Relaxed structures: Fm-3m CaF2(111) on P-3m1 ZrS2(0001)

1 cell of CaF2(111) on 1 of ZrS2(0001), with [01-1] along [11-20]; the film is strained by −4.2% and −4.2% in the plane and +4.6% along its normal. The learned potential PET-MAD placed the film on the substrate, for up to three pairs of terminations. DFT then relaxed up to 6 Å on each side of the interface, with the rest of the substrate held and the rest of the film rigid, and the same atoms of each slab alone.

The interface (6 Ca, 12 F, 8 S and 4 Zr atoms), relaxed in r2SCAN+rVV10:
30
Lattice="3.6779 0 0 -1.8389 3.1851 0 0 0 56" pbc="T T F"
S 1.838 1.054 7.54
Zr 1.835 3.173 8.978
S 0 2.119 10.412
S 1.839 1.062 13.334
Zr 0 0 14.774
S 0 2.123 16.215
S 1.839 1.062 19.19
Zr 0 0 20.631
S 0 2.123 22.072
S 1.831 1.068 25.002
Zr 3.668 0.002 26.437
S -0.009 2.132 27.866
F 1.839 1.067 30.317
Ca 0.002 2.126 31.193
F 0.001 0.003 32.055
F 0 2.128 33.61
Ca -0.001 0.004 34.462
F 1.84 1.066 35.322
F 0 0.004 36.891
Ca 1.839 1.066 37.743
F 0 2.128 38.595
F 1.839 1.066 40.168
Ca 0 2.128 41.02
F 0 0.004 41.873
F 0.002 2.125 43.444
Ca 1.837 3.184 44.305
F 1.839 1.064 45.155
F 0.002 0.008 46.704
Ca 1.842 1.067 47.57
F 0 2.132 48.46

The strained slab of Fm-3m CaF2(111) alone (6 Ca and 12 F atoms), relaxed in r2SCAN+rVV10:
18
Lattice="3.6779 0 0 -1.8389 3.1851 0 0 0 32" pbc="T T F"
F 1.841 1.066 6.944
Ca 0.002 2.127 7.826
F 0.002 0.004 8.682
F 0.002 2.127 10.23
Ca 0.002 0.004 11.087
F 1.841 1.066 11.939
F 0 0.004 13.505
Ca 1.839 1.066 14.357
F 0 2.128 15.209
F 1.839 1.066 16.782
Ca 0 2.128 17.634
F 0 0.004 18.486
F 0.002 2.125 20.058
Ca 1.837 3.184 20.919
F 1.839 1.064 21.769
F 0.002 0.008 23.318
Ca 1.842 1.067 24.184
F 0 2.132 25.074
